Relaxed structures from a DFT study of interstitial F in YAl3N4 (Cm)

They can include metastable forms and reference structures, such as a clean host or a free molecule. Learned potentials proposed many of the starting structures, and made any amorphous part.

A periodic cell (Al27FN36Y9, charge -1), relaxed in r2SCAN:
73
Lattice="0 -9.8123 0 9.1326 0 5.0285 -8.6343 -4.9061 5.0669" pbc="T T T"
N -0.009 -8.262 1.304
N 0 -4.872 1.307
N 0.148 -1.658 1.409
Al 1.749 -8.133 1.99
Al 1.757 -4.994 2
Al 1.862 -1.658 2.12
Al -1.381 -8.22 2.495
Al -1.377 -4.902 2.494
Al -1.37 -1.656 2.471
Al 5.239 -6.558 2.962
F 3.292 -6.556 3.242
N -1.24 -6.562 3.444
N 4.753 -1.652 3.416
N -1.28 -9.856 3.492
N -1.279 -3.267 3.492
N 4.945 -8.347 3.553
N 4.955 -4.771 3.558
N -4.671 -9.851 3.92
N 1.208 -8.212 3.886
N -4.649 -6.56 3.942
N 1.209 -4.913 3.895
N -4.67 -3.266 3.919
N 7.136 -6.561 3.96
N 1.288 -1.655 3.98
Al -5.654 -11.466 4.351
Al -5.517 -8.211 4.439
Al 0.374 -6.562 4.442
Al -5.516 -4.907 4.437
Al 0.366 -9.83 4.455
Al 0.367 -3.295 4.455
Al 6.369 -1.653 4.456
Al 6.45 -8.315 4.612
Al 6.46 -4.804 4.614
Y 3.208 -8.184 4.89
Y 3.212 -4.932 4.891
Y -2.724 -6.559 5.038
Y 3.246 -1.656 5.03
Y -2.786 -13.07 5.1
Y -8.559 -11.469 5.071
Y -2.785 -9.862 5.102
Y -8.537 -8.151 5.061
Y -8.547 -4.985 5.058
N -6.367 -11.468 6.072
N 3.364 -9.791 6.318
N 3.376 -6.558 6.289
N 3.365 -3.327 6.319
N -2.537 -8.189 6.381
N -2.539 -4.93 6.381
N -2.477 -11.466 6.458
N 0.113 -9.8 6.476
N -5.812 -8.226 6.524
N 0.125 -6.561 6.48
N -5.821 -4.898 6.52
N 0.111 -3.321 6.478
N 6.013 -1.653 6.475
N 6.03 -8.206 6.556
N 6.035 -4.912 6.557
Al -0.737 -11.466 7.129
Al 5.039 -9.82 7.104
Al -0.83 -8.183 7.126
Al 5.047 -6.557 7.1
Al -0.833 -4.938 7.123
Al 5.04 -3.3 7.105
Al 1.871 -9.799 7.402
Al 1.913 -6.559 7.424
Al 1.87 -3.316 7.401
Al -3.982 -8.19 7.533
Al -3.987 -4.931 7.528
N 1.89 -11.463 8.278
N 2.028 -8.185 8.421
N 2.027 -4.93 8.421
N -1.305 -8.131 9.021
N -1.311 -4.984 9.018

A periodic cell (Al27FN36Y9, charge +1), relaxed in r2SCAN:
73
Lattice="0 -9.8123 0 9.1326 0 5.0285 -8.6343 -4.9061 5.0669" pbc="T T T"
N 0.057 -8.188 1.312
N 0.056 -1.625 1.313
N 0.134 -4.907 1.358
F 2.247 -9.814 1.767
Al 1.82 -4.906 2.108
Al 1.649 -8.025 2.181
Al 1.649 -1.782 2.179
Al -1.387 -8.175 2.473
Al -1.361 -4.906 2.462
Al -1.389 -1.635 2.473
N -1.247 -6.539 3.443
N 4.693 -4.906 3.4
N -1.248 -3.272 3.442
N -1.263 -9.811 3.455
N 4.758 -8.146 3.512
N 4.757 -1.667 3.513
N -4.679 -12.999 3.818
N -4.676 -6.626 3.817
N 1.2 -11.463 3.989
N -4.643 -9.812 3.984
N 1.2 -8.159 3.992
N 1.237 -4.905 3.968
Al -5.296 -4.907 4.232
Al -5.55 -11.433 4.433
Al -5.55 -8.192 4.434
Al 6.306 -4.908 4.441
Al 0.328 -9.812 4.498
Al 6.329 -8.104 4.546
Al 0.337 -6.518 4.515
Al 0.336 -3.293 4.514
Al 6.33 -1.71 4.546
Y -2.812 -13.053 5.014
Y 3.166 -11.432 5.019
Y 3.168 -8.194 5.018
Y -2.812 -6.567 5.016
Y 3.185 -4.912 5.001
Y -2.727 -9.812 5.105
N -3.958 -4.905 6.055
N 3.338 -6.55 6.327
N -2.386 -4.904 6.292
N 3.337 -3.269 6.326
N -2.578 -11.475 6.418
N 3.341 -9.814 6.385
N -2.579 -8.148 6.417
N 0.069 -9.812 6.51
N 6.022 -8.19 6.498
N 6.006 -4.905 6.467
N 6.021 -1.624 6.499
N -5.867 -11.489 6.551
N -5.868 -8.135 6.552
N 0.135 -6.537 6.553
N 0.137 -3.276 6.552
Al 5.054 -6.571 7.045
Al 5.052 -3.243 7.045
Al 5.041 -9.812 7.133
Al -0.753 -4.906 7.107
Al -0.871 -11.462 7.15
Al -0.871 -8.162 7.151
Al -4.055 -11.475 7.525
Al 1.842 -9.812 7.473
Al -4.055 -8.15 7.524
Al 1.921 -6.555 7.51
Al 1.922 -3.259 7.511
Al -3.476 -4.907 7.842
N 1.973 -11.429 8.467
N 1.974 -8.196 8.468
N 2.06 -4.908 8.538
N -1.554 -4.908 8.943
N -1.419 -11.432 9.021
N -1.419 -8.193 9.022
Y 0.438 -4.907 10.041
Y 0.499 -11.426 10.084
Y 0.499 -8.199 10.085

A periodic cell (Al27FN36Y9, charge +3), relaxed in r2SCAN:
73
Lattice="0 -9.8123 0 9.1326 0 5.0285 -8.6343 -4.9061 5.0669" pbc="T T T"
N 0.074 -8.182 1.327
N 0.076 -1.627 1.329
N 0.132 -4.904 1.365
F 2.387 -9.807 1.836
Al 1.818 -4.906 2.113
Al 1.678 -8.052 2.177
Al 1.68 -1.756 2.178
Al -1.367 -4.905 2.437
Al -1.377 -8.186 2.486
Al -1.376 -1.624 2.486
Al 5.209 -9.812 3.172
N -1.275 -6.543 3.425
N 4.702 -4.906 3.361
N -1.275 -3.267 3.426
N -1.286 -9.811 3.46
N 4.733 -8.097 3.591
N 4.736 -1.715 3.591
Al -5.605 -4.903 3.697
N -4.755 -6.534 3.843
N -4.751 -3.275 3.846
N 7.035 -9.813 3.903
N 1.188 -11.462 3.979
N -4.651 -9.811 3.994
N 1.184 -8.16 3.978
N 1.23 -4.904 3.977
Al 6.306 -4.907 4.414
Al -5.577 -11.436 4.454
Al 0.316 -9.812 4.489
Al -5.579 -8.19 4.454
Al 0.32 -6.528 4.491
Al 0.321 -3.283 4.49
Al 6.332 -8.026 4.602
Al 6.334 -1.789 4.604
Y -2.857 -6.527 4.916
Y -2.854 -3.287 4.921
Y 3.193 -4.909 4.985
Y 3.117 -11.466 5.06
Y -2.734 -9.813 5.123
Y 9.005 -9.811 5.05
Y 3.112 -8.169 5.057
N -1.928 -4.91 6.2
N -2.613 -11.564 6.365
N 3.327 -9.817 6.381
N -2.614 -8.061 6.364
N 3.329 -6.509 6.385
N 3.329 -3.313 6.392
N 0.131 -13.013 6.493
N -5.865 -11.496 6.543
N 0.025 -9.812 6.492
N 6.021 -8.18 6.526
N -5.864 -8.127 6.544
N 0.131 -6.612 6.494
N -3.196 -4.911 6.463
N 5.995 -4.906 6.46
N 6.022 -1.631 6.527
Al 5.068 -6.575 7.032
Al 5.07 -3.237 7.033
Al -0.907 -11.457 7.121
Al 5.028 -9.812 7.147
Al -0.908 -8.167 7.121
Al -0.407 -4.907 7.235
Al 1.811 -12.972 7.43
Al 1.814 -6.653 7.429
Al -4.072 -11.479 7.507
Al 1.81 -9.813 7.471
Al -4.071 -8.145 7.508
N 1.71 -4.907 8.319
N 1.962 -11.421 8.463
N 1.961 -8.206 8.462
N -1.416 -11.421 9.003
N -1.414 -8.205 9.002
Y 0.502 -11.419 10.09
Y 0.503 -8.202 10.09

A periodic cell (Al27FN36Y9, atomic moments summing to 0.7 μB), relaxed in r2SCAN:
73
Lattice="0 -9.8123 0 9.1326 0 5.0285 -8.6343 -4.9061 5.0669" pbc="T T T"
N 0.026 -8.211 1.293
N 0.027 -4.915 1.292
N 0.158 -1.654 1.402
Al 1.733 -8.197 2.039
Al 1.734 -4.923 2.039
Al 1.864 -1.653 2.125
Al -1.367 -8.211 2.493
Al -1.366 -4.911 2.491
Al -1.362 -1.655 2.463
Al 5.225 -6.562 2.96
F 3.293 -6.562 3.125
N -1.232 -6.561 3.445
N 4.757 -1.656 3.415
N -1.261 -9.852 3.478
N -1.26 -3.272 3.476
N 4.935 -8.346 3.559
N 4.937 -4.777 3.558
N -4.669 -9.849 3.928
N 1.21 -8.213 3.901
N -4.651 -6.558 3.945
N 7.098 -6.559 3.942
N 1.212 -4.905 3.901
N -4.668 -3.267 3.929
N 1.297 -1.652 3.981
Al -5.619 -11.465 4.289
Al -5.519 -8.205 4.444
Al 0.376 -6.559 4.449
Al -5.52 -4.912 4.444
Al 0.372 -9.836 4.463
Al 0.372 -3.283 4.461
Al 6.371 -1.653 4.455
Al 6.43 -8.337 4.614
Al 6.43 -4.782 4.614
Y 3.21 -8.182 4.901
Y 3.212 -4.941 4.901
Y -2.724 -6.561 5.043
Y 3.256 -1.654 5.03
Y -2.768 -13.079 5.084
Y -2.771 -9.856 5.085
Y -8.537 -8.16 5.062
Y -8.537 -4.96 5.06
N -6.33 -11.466 6.116
N 3.361 -9.794 6.331
N 3.38 -6.562 6.294
N 3.361 -3.329 6.332
N -2.513 -11.468 6.446
N -2.535 -8.197 6.385
N -2.536 -4.927 6.386
N 0.109 -9.812 6.486
N -5.817 -8.23 6.534
N 0.125 -6.56 6.476
N -5.817 -4.889 6.534
N 0.109 -3.309 6.484
N 6.016 -1.653 6.476
N 6.043 -8.207 6.555
N 6.044 -4.912 6.556
Al -0.767 -11.467 7.096
Al 5.047 -9.82 7.101
Al -0.829 -8.181 7.128
Al 5.052 -6.56 7.104
Al -0.83 -4.939 7.127
Al 5.047 -3.298 7.1
Al 1.866 -9.797 7.411
Al 1.91 -6.561 7.425
Al 1.866 -3.323 7.412
Al -3.978 -8.191 7.534
Al -3.979 -4.932 7.536
N 1.892 -11.466 8.33
N 2.026 -8.186 8.427
N 2.026 -4.936 8.426
N -1.309 -8.136 9.021
N -1.31 -4.982 9.021
Y 0.461 -11.471 10.034

A periodic cell (Al27FN36Y9, charge +2, atomic moments summing to 0.7 μB), relaxed in r2SCAN:
73
Lattice="0 -9.8123 0 9.1326 0 5.0285 -8.6343 -4.9061 5.0669" pbc="T T T"
N 0.055 -8.177 1.319
N 0.056 -1.634 1.319
N 0.142 -4.906 1.36
F 2.275 -9.81 1.735
Al 1.829 -4.906 2.109
Al 1.656 -8.035 2.173
Al 1.658 -1.773 2.173
Al -1.356 -4.906 2.445
Al -1.382 -8.178 2.485
Al -1.381 -1.632 2.484
Al 5.271 -9.812 2.976
N -1.246 -6.533 3.44
N 4.71 -4.906 3.373
N -1.247 -3.278 3.439
N -1.272 -9.812 3.462
N 4.782 -8.122 3.558
N 4.783 -1.69 3.559
N -4.704 -6.574 3.841
N -4.705 -3.239 3.84
N 7.07 -9.814 3.922
N 1.2 -11.459 3.982
N -4.65 -9.812 3.989
N 1.2 -8.163 3.983
Al -5.481 -4.906 3.963
N 1.251 -4.905 3.971
Al -5.563 -11.439 4.439
Al -5.562 -8.186 4.44
Al 6.314 -4.907 4.426
Al 0.324 -9.812 4.497
Al 0.343 -6.52 4.5
Al 0.343 -3.292 4.5
Al 6.343 -8.058 4.6
Al 6.345 -1.756 4.601
Y 3.16 -11.437 5.023
Y 9.059 -9.811 5.012
Y 3.16 -8.191 5.022
Y -2.808 -6.54 4.966
Y 3.209 -4.912 4.991
Y -2.808 -3.272 4.965
Y -2.733 -9.811 5.114
N 3.331 -6.543 6.342
N -3.743 -4.905 6.256
N 3.33 -3.277 6.341
N -2.591 -11.524 6.384
N 3.341 -9.815 6.382
N -2.591 -8.1 6.385
N -2.321 -4.904 6.361
N -5.861 -11.498 6.545
N 0.049 -9.812 6.502
N 6.022 -8.179 6.53
N -5.861 -8.126 6.547
N 0.113 -6.554 6.522
N 5.999 -4.906 6.465
N 0.114 -3.258 6.521
N 6.021 -1.634 6.531
Al 5.051 -6.572 7.043
Al 5.051 -3.242 7.041
Al -0.888 -11.462 7.136
Al 5.036 -9.812 7.144
Al -0.888 -8.163 7.136
Al -0.664 -4.906 7.151
Al 1.853 -6.591 7.45
Al 1.853 -3.223 7.449
Al -4.051 -11.484 7.52
Al 1.834 -9.813 7.468
Al -4.051 -8.141 7.52
N 1.901 -4.907 8.418
N 1.971 -11.435 8.453
N 1.972 -8.192 8.453
N -1.409 -11.424 9.014
N -1.408 -8.201 9.014
Y 0.51 -11.423 10.08
Y 0.511 -8.202 10.081

A periodic cell (Al27FN36Y9, charge +3), relaxed in r2SCAN:
73
Lattice="0 -9.8123 0 9.1326 0 5.0285 -8.6343 -4.9061 5.0669" pbc="T T T"
N 0.181 -8.102 1.323
N 0.11 -4.867 1.275
N 0.171 -1.564 1.395
N 2.618 -6.489 2.018
Al 1.851 -1.566 2.137
Al 1.795 -8.305 2.178
Al 1.728 -4.732 2.181
Al -1.324 -11.407 2.469
Al -1.277 -8.131 2.491
Al -1.285 -4.857 2.498
N 3.606 -5.904 2.572
N -1.161 -6.492 3.441
N 4.752 -1.616 3.445
N -1.221 -9.765 3.465
N -1.204 -3.221 3.464
N 4.841 -8.351 3.589
F 5.087 -4.383 3.737
Al -5.462 -11.404 3.818
N -4.608 -9.781 3.922
N 6.995 -6.471 3.93
N -4.64 -3.231 3.875
N 1.305 -11.398 3.999
N 1.271 -8.165 3.995
N -4.573 -6.502 3.952
N 1.247 -4.819 4.011
Al -5.478 -8.131 4.393
Al -5.497 -4.887 4.442
Al 0.386 -9.787 4.495
Al 0.41 -6.498 4.501
Al 0.389 -3.207 4.52
Al 6.393 -1.612 4.47
Al 6.386 -8.319 4.643
Al 6.608 -4.736 4.709
Y 3.263 -4.9 4.887
Y 3.218 -8.182 5.049
Y -2.632 -6.541 5.046
Y -2.739 -3.269 5.028
Y -8.542 -14.692 5.068
Y 3.248 -11.418 5.053
Y -2.723 -9.825 5.075
Y -8.455 -8.063 5.064
N 3.408 -6.465 6.3
N 3.382 -3.327 6.317
N -2.428 -11.467 6.38
N 3.41 -9.806 6.425
N -2.571 -8.198 6.444
N -2.547 -4.892 6.391
N 0.124 -9.759 6.51
N -5.842 -8.115 6.531
N 6.092 -8.142 6.547
N 0.11 -6.516 6.499
N -5.787 -4.875 6.54
N 6.094 -4.872 6.532
N 0.13 -3.26 6.524
N 6.042 -1.614 6.484
Al -0.713 -11.417 7.055
Al 5.149 -9.752 7.091
Al 5.097 -6.498 7.115
Al -0.84 -4.889 7.144
Al 5.113 -3.285 7.055
Al -0.828 -8.137 7.161
Al 1.852 -9.731 7.431
Al -4.092 -7.957 7.384
Al 1.907 -6.493 7.428
Al 1.87 -3.332 7.415
Al -4.006 -4.919 7.516
Al -3.289 -11.69 7.907
N 1.919 -11.436 8.363
N 2.066 -8.124 8.401
N 2.04 -4.904 8.453
N -1.328 -4.912 9.035
N -1.261 -8.104 9.053
Y 0.458 -11.425 10.036

A periodic cell (Al27FN36Y9, charge +3), relaxed in r2SCAN:
73
Lattice="0 -9.8123 0 9.1326 0 5.0285 -8.6343 -4.9061 5.0669" pbc="T T T"
Y -0.006 -3.342 0.024
N 0.265 -8.31 1.34
N 0.105 -5.008 1.323
N 0.144 -1.701 1.356
Al 1.925 -8.27 2.097
Al 1.811 -4.989 2.069
Al 1.846 -1.698 2.08
Al -1.096 -8.237 2.51
Al -1.342 -5.002 2.462
Al -1.296 -1.808 2.455
Al -3.56 -10.145 2.572
N -1.488 -9.908 3.352
N 4.638 -8.198 3.399
N -1.198 -6.64 3.443
N 4.687 -4.943 3.378
N -1.225 -3.387 3.452
N 4.622 -1.663 3.492
N 1.261 -4.99 3.939
N -4.718 -3.345 3.944
N 1.278 -8.299 3.983
N -4.715 -6.595 3.996
N 7.197 -3.288 3.962
N 1.24 -1.698 3.969
N -4.622 -9.934 4.063
Al 6.368 -8.153 4.12
Al 6.31 -4.94 4.379
Al 6.282 -1.679 4.437
Al -5.581 -11.53 4.519
Al 0.357 -9.896 4.471
Al -5.555 -8.272 4.489
Al 0.405 -6.618 4.495
Al -5.599 -4.952 4.548
Al 0.372 -3.371 4.482
Y -2.738 -6.575 5.025
Y 3.183 -4.954 4.967
Y -2.774 -3.329 5.02
Y 9.076 -0.092 5.011
Y 3.15 -11.47 5.076
Y 3.274 -8.287 5.087
Y 9.083 -6.67 5.051
Y -2.694 -9.824 5.268
N 6.54 -8.178 6.108
N 3.294 -6.612 6.346
N 3.313 -3.311 6.34
N -2.6 -11.562 6.413
N 5.42 -8.759 6.365
N -2.597 -4.952 6.384
N -5.845 -11.517 6.52
N 0.002 -9.852 6.459
N -5.862 -8.245 6.511
N -2.616 -8.111 6.467
N 0.086 -6.594 6.498
N -5.805 -4.993 6.539
N 5.974 -4.971 6.517
N 0.092 -3.335 6.491
N 6.025 -1.788 6.512
F 3.034 -9.898 6.557
Al -0.874 -11.527 7.084
Al -0.875 -4.967 7.086
Al 5.008 -3.337 7.121
Al -0.915 -8.144 7.168
Al 4.808 -6.251 7.258
Al -4.12 -11.486 7.471
Al -4.126 -8.187 7.52
Al 1.802 -6.603 7.486
Al -4.075 -4.969 7.492
Al 1.833 -3.348 7.49
Al 1.567 -9.879 7.619
N 1.966 -8.263 8.446
N 1.94 -11.496 8.467
N 1.961 -4.981 8.478
N -1.395 -11.419 8.897
N -1.471 -4.948 8.942

A periodic cell (Al27FN36Y9, charge +3, atomic moments summing to 1.4 μB), relaxed in r2SCAN:
73
Lattice="0 -9.8123 0 9.1326 0 5.0285 -8.6343 -4.9061 5.0669" pbc="T T T"
N 0.117 -8.172 1.309
N 0.223 -4.894 1.335
N 0.165 -1.59 1.391
Al 1.746 -8.329 2.124
N 3.35 -6.019 2.091
Al 1.803 -4.639 2.229
Al 1.833 -1.54 2.158
Al -1.32 -11.41 2.49
Al -1.315 -8.155 2.484
Al -1.248 -4.871 2.498
N -1.137 -6.505 3.43
N -1.221 -9.771 3.488
N -1.178 -3.246 3.467
N 4.74 -1.559 3.496
N 4.819 -8.189 3.55
F 5.049 -4.781 3.563
N 7.077 -6.48 3.932
N -4.616 -3.259 3.918
N 1.287 -11.388 4.009
N -4.646 -9.806 3.968
N 1.291 -8.149 3.95
N -4.562 -6.518 3.977
N 1.312 -4.819 4.037
Al -5.516 -11.456 4.219
Al -5.478 -8.134 4.408
Al 0.389 -9.766 4.513
Al 0.438 -6.501 4.491
Al -5.483 -4.895 4.469
Al 0.404 -3.207 4.544
Al 6.37 -1.6 4.517
Al 6.379 -8.254 4.619
Al 6.61 -4.795 4.707
Y -2.705 -13.037 5.046
Y 3.211 -8.168 5.048
Y -2.602 -6.489 5.039
Y -8.581 -4.917 5.041
Y 3.304 -4.9 4.966
Y 3.213 -11.412 5.091
Y -2.735 -9.761 5.083
Y -8.499 -8.108 5.085
N -5.91 -11.682 6.299
N 3.399 -6.472 6.343
N 3.398 -3.325 6.338
N -2.385 -11.399 6.371
N 3.398 -9.774 6.41
N -2.56 -4.855 6.406
N 0.151 -9.735 6.532
N -2.569 -8.13 6.457
N 0.11 -6.504 6.51
N 6.095 -4.879 6.528
N 0.15 -3.251 6.538
N 6.046 -1.614 6.517
N 6.061 -8.154 6.554
N -5.809 -8.062 6.588
N -5.788 -4.884 6.567
Al -0.688 -11.399 7.086
Al 5.102 -9.786 7.134
Al 5.098 -6.519 7.139
Al 5.103 -3.26 7.108
Al -0.827 -8.129 7.17
Al -0.847 -4.864 7.152
Al -4.084 -7.808 7.351
Al -4.009 -14.653 7.541
Al 1.893 -9.747 7.477
Al 1.898 -6.489 7.459
Al 1.904 -3.308 7.455
Al -3.34 -11.525 7.844
N 1.954 -11.44 8.398
N 2.051 -8.117 8.449
N 2.051 -4.897 8.477
N -1.379 -4.896 9.034
N -1.336 -8.129 9.071
Y 0.515 -11.442 10.075

A periodic cell (Al27FN36Y9, charge +2, atomic moments summing to 0.7 μB), relaxed in r2SCAN:
73
Lattice="0 -9.8123 0 9.1326 0 5.0285 -8.6343 -4.9061 5.0669" pbc="T T T"
N -1.8 -4.899 1.233
N 0.168 -8.082 1.297
N 0.168 -1.718 1.297
F 0.689 -4.899 1.417
Al 1.891 -8.161 2.058
Al 1.89 -1.639 2.057
Al 2.453 -4.9 2.229
Al -1.293 -8.174 2.444
Al -1.294 -1.625 2.444
Al -0.698 -4.902 2.847
N 4.506 -4.901 3.292
N -1.158 -9.806 3.404
N 4.741 -8.207 3.407
N 4.739 -1.595 3.407
N -1.073 -6.581 3.489
N -1.075 -3.221 3.485
N 1.359 -8.198 3.935
N 1.233 -4.902 3.865
N 1.357 -1.605 3.934
N -4.649 -9.806 3.981
N -4.635 -6.546 3.953
N -4.635 -3.253 3.954
Al 6.261 -4.9 4.284
Al 6.344 -8.199 4.414
Al 6.343 -1.602 4.412
Al -5.537 -11.442 4.503
Al 0.447 -9.807 4.455
Al -5.537 -8.172 4.502
Al -5.513 -4.9 4.464
Al 0.482 -6.639 4.56
Al 0.48 -3.164 4.557
Y 3.267 -11.41 5.033
Y -2.688 -9.809 5.015
Y 3.269 -8.203 5.033
Y -2.68 -6.531 5.003
Y -2.678 -3.276 5.003
Y 8.985 -6.445 5.054
Y -8.571 -4.9 5.079
Y 3.169 -4.901 5.107
Y 8.984 -3.354 5.055
N -2.524 -11.457 6.342
N -2.525 -8.163 6.342
N 5.926 -4.906 6.295
N 3.358 -9.807 6.428
N 3.342 -6.561 6.394
N -2.531 -4.904 6.365
N 3.341 -3.24 6.394
N -5.721 -11.488 6.512
N 0.129 -9.808 6.491
N 6.052 -8.165 6.503
N -5.721 -8.125 6.513
N 0.155 -6.545 6.514
N -5.822 -4.9 6.483
N 0.154 -3.259 6.511
N 6.052 -1.634 6.502
Al -0.829 -11.449 7.09
Al -0.829 -8.166 7.091
Al 5.017 -6.63 7.145
Al -0.826 -4.902 7.127
Al 5.013 -3.165 7.147
Al 5.067 -9.805 7.151
Al 1.872 -13.057 7.54
Al -3.976 -11.527 7.461
Al 1.863 -9.806 7.522
Al -3.976 -8.087 7.461
Al 1.873 -6.555 7.54
Al -4.034 -4.901 7.461
N 2.012 -4.9 8.472
N 1.923 -11.432 8.568
N 1.923 -8.182 8.567
N -1.486 -11.449 8.919
N -1.486 -8.162 8.919
N -1.362 -4.9 9.002

A periodic cell (Al27FN36Y9, charge +1), relaxed in r2SCAN:
73
Lattice="0 -9.8123 0 9.1326 0 5.0285 -8.6343 -4.9061 5.0669" pbc="T T T"
N -1.806 -1.643 1.106
N 0.146 -8.269 1.307
N 0.147 -4.841 1.307
F 0.66 -1.649 1.464
Al 1.868 -8.203 2.064
Al 1.869 -4.902 2.064
Al 2.43 -1.646 2.271
Al -1.313 -8.196 2.454
Al -1.312 -4.91 2.454
Al -0.9 -1.646 2.714
N 4.546 -1.646 3.283
N 4.714 -8.154 3.413
N -1.19 -6.553 3.411
N 4.714 -4.952 3.413
N -1.082 -9.806 3.491
N -1.082 -3.299 3.491
N 1.321 -8.168 3.937
N 1.321 -4.937 3.937
N 1.338 -1.647 3.932
N -4.658 -9.81 3.953
N -4.683 -6.551 3.979
N -4.656 -3.29 3.953
Al 6.321 -8.159 4.415
Al 6.32 -4.945 4.415
Al 6.312 -1.644 4.358
Al -5.535 -11.457 4.462
Al 0.487 -9.778 4.547
Al -5.57 -8.191 4.506
Al 0.416 -6.553 4.46
Al -5.568 -4.912 4.504
Al 0.488 -3.326 4.547
Y -2.697 -9.84 4.995
Y 3.229 -8.156 5.033
Y -2.726 -6.554 5.012
Y 3.228 -4.948 5.034
Y -2.696 -3.269 4.995
Y -8.599 -11.46 5.084
Y 3.283 -11.458 5.141
Y 8.921 -3.19 5.084
Y 8.925 -0.109 5.084
N -2.542 -8.209 6.322
N -2.541 -4.9 6.323
N 5.778 -1.643 6.319
N -2.562 -11.461 6.37
N 3.293 -9.769 6.411
N 3.331 -6.553 6.429
N 3.296 -3.335 6.412
N -5.844 -11.459 6.491
N 0.123 -9.824 6.512
N -5.735 -8.23 6.527
N 6.032 -8.191 6.506
N 0.108 -6.552 6.491
N -5.736 -4.874 6.525
N 6.033 -4.911 6.506
N 0.125 -3.28 6.512
Al -0.853 -11.458 7.129
Al 5.001 -9.757 7.121
Al -0.85 -8.202 7.081
Al 5.044 -6.551 7.148
Al -0.848 -4.902 7.082
Al 5.004 -3.343 7.122
Al -4.061 -11.459 7.465
Al 1.833 -9.797 7.545
Al -3.974 -8.262 7.471
Al 1.841 -6.551 7.538
Al -3.974 -4.843 7.47
Al 1.834 -3.305 7.544
N 1.984 -11.457 8.48
N 1.888 -8.171 8.582
N 1.889 -4.928 8.58
N -1.507 -8.222 8.89
N -1.503 -4.879 8.89
N -1.39 -11.457 9.003

A periodic cell (Al27FN36Y9, atomic moments summing to 0.7 μB), relaxed in r2SCAN:
73
Lattice="0 -9.8123 0 9.1326 0 5.0285 -8.6343 -4.9061 5.0669" pbc="T T T"
N 0.182 -8.16 1.215
N 0.158 -1.582 1.247
N 0.163 -4.917 1.254
Al 1.856 -8.169 2.021
Al 1.85 -4.899 2.025
Al 1.845 -1.614 2.023
Al -1.288 -8.16 2.346
Al -1.333 -4.919 2.33
Al -1.333 -1.586 2.332
N -1.174 -9.783 3.347
N -1.172 -6.531 3.343
N -1.308 -3.252 3.253
N 4.697 -8.181 3.396
N 4.678 -4.891 3.415
N 4.674 -1.661 3.425
N -4.737 -13.066 3.923
N 1.289 -8.163 3.892
N -4.521 -6.581 3.936
N 1.271 -4.874 3.877
N 1.263 -1.643 3.873
N -4.497 -9.741 3.952
Al 0.307 -3.26 4.242
Al 0.42 -9.808 4.38
Al -5.462 -8.168 4.446
Al 6.305 -8.17 4.404
Al 0.416 -6.518 4.388
Al 6.309 -4.894 4.405
Al 6.307 -1.638 4.41
Al -5.4 -11.292 4.605
Al -5.414 -5.034 4.601
Y -2.591 -9.795 5.021
Y 3.213 -8.159 4.997
Y -2.615 -6.605 4.994
Y 3.176 -4.86 5.025
Y -2.745 -3.29 4.951
Y 3.165 -1.64 5.027
N -0.412 -3.278 6.047
N -2.662 -11.464 6.315
N 3.403 -9.797 6.335
N 3.396 -6.517 6.331
N -2.684 -4.948 6.297
N -2.542 -8.191 6.413
N 6.059 -8.164 6.43
N 6.04 -4.908 6.433
N 3.42 -3.248 6.389
N 6.045 -1.602 6.434
N -5.787 -11.421 6.542
N 0.123 -9.842 6.482
N -5.819 -8.164 6.461
N 0.113 -6.502 6.478
N -5.791 -4.911 6.545
Al -0.979 -4.92 7.044
Al 5.164 -3.251 7.042
Al -0.941 -11.478 7.061
Al 5.106 -9.782 7.081
Al -0.834 -8.179 7.137
Al 5.1 -6.535 7.074
Al -4.062 -11.439 7.508
Al 1.951 -9.792 7.479
Al -4.061 -8.176 7.476
Al 1.956 -6.528 7.485
Al -4.065 -4.925 7.509
Al 2.535 -13.059 7.978
F 0.561 -13.016 8.143
N 2.062 -8.162 8.428
N 2.235 -11.277 8.578
N 2.219 -5.028 8.57
N -1.49 -11.426 8.927
N -1.499 -4.919 8.909
N -1.403 -8.171 8.994
Y 0.511 -11.439 9.928
Y 0.495 -4.878 9.92
Y 0.556 -8.157 10.041

A periodic cell (Al27FN36Y9, charge -1), relaxed in r2SCAN:
73
Lattice="0 -9.8123 0 9.1326 0 5.0285 -8.6343 -4.9061 5.0669" pbc="T T T"
N 0.156 -8.098 1.228
N 0.152 -1.731 1.234
N 0.143 -4.906 1.277
Al 1.888 -8.091 1.939
Al 1.849 -4.897 2.022
Al 1.861 -1.699 1.974
Al -1.402 -8.123 2.265
Al -1.398 -1.697 2.276
Al -1.332 -4.907 2.407
N -1.292 -9.817 3.059
N 4.644 -8.203 3.403
N -1.227 -6.563 3.381
N -1.232 -3.255 3.394
N 4.625 -1.612 3.421
N 4.674 -4.915 3.458
Al 0.397 -9.745 3.833
N 1.338 -8.118 3.763
N 1.262 -1.607 3.831
N 1.243 -4.884 3.906
N -4.566 -9.813 3.987
N -4.55 -6.526 3.98
N -4.549 -3.301 3.982
N 7.028 -3.216 4.027
N 7.18 -0.013 3.971
N 7.025 -6.623 4.062
Al 0.393 -6.556 4.384
Al 0.377 -3.234 4.409
Al -5.419 -11.47 4.531
Al -5.43 -8.159 4.538
Al 6.232 -8.228 4.484
Al -5.479 -4.916 4.46
Al 6.257 -4.913 4.514
Al 6.23 -1.613 4.476
Y -2.56 -9.807 4.956
Y 3.159 -8.203 5.041
Y 3.156 -4.913 5.023
Y 3.134 -11.436 5.052
Y -2.637 -6.566 5.082
Y -2.644 -3.268 5.086
F -0.324 -9.399 5.391
N -2.525 -11.387 6.4
N 3.3 -9.821 6.424
N -2.577 -8.237 6.41
N 3.351 -6.546 6.357
N -2.566 -4.918 6.42
N 3.356 -3.285 6.361
N 0.1 -13.052 6.549
N -5.748 -11.415 6.505
N -5.771 -8.19 6.528
N 5.936 -8.181 6.467
N 0.107 -6.592 6.527
N -5.844 -4.908 6.45
N 6.005 -4.912 6.524
N 5.94 -1.647 6.467
Al 5.037 -9.819 7.137
Al 5.046 -6.54 7.123
Al 5.053 -3.283 7.126
Al -0.86 -4.929 7.169
Al -0.917 -11.415 7.335
Al -0.909 -8.289 7.264
Al -4.016 -11.429 7.52
Al -4.039 -8.195 7.533
Al 1.908 -6.557 7.509
Al -4.1 -4.912 7.48
Al 1.915 -3.276 7.515
N 0.107 -9.858 7.722
Al 1.968 -9.829 7.728
N 2.027 -4.917 8.469
N 2.175 -11.544 8.557
N 2.164 -8.107 8.553
Y 0.465 -11.372 9.911
Y 0.45 -8.253 9.902
Y 0.517 -4.915 10.079
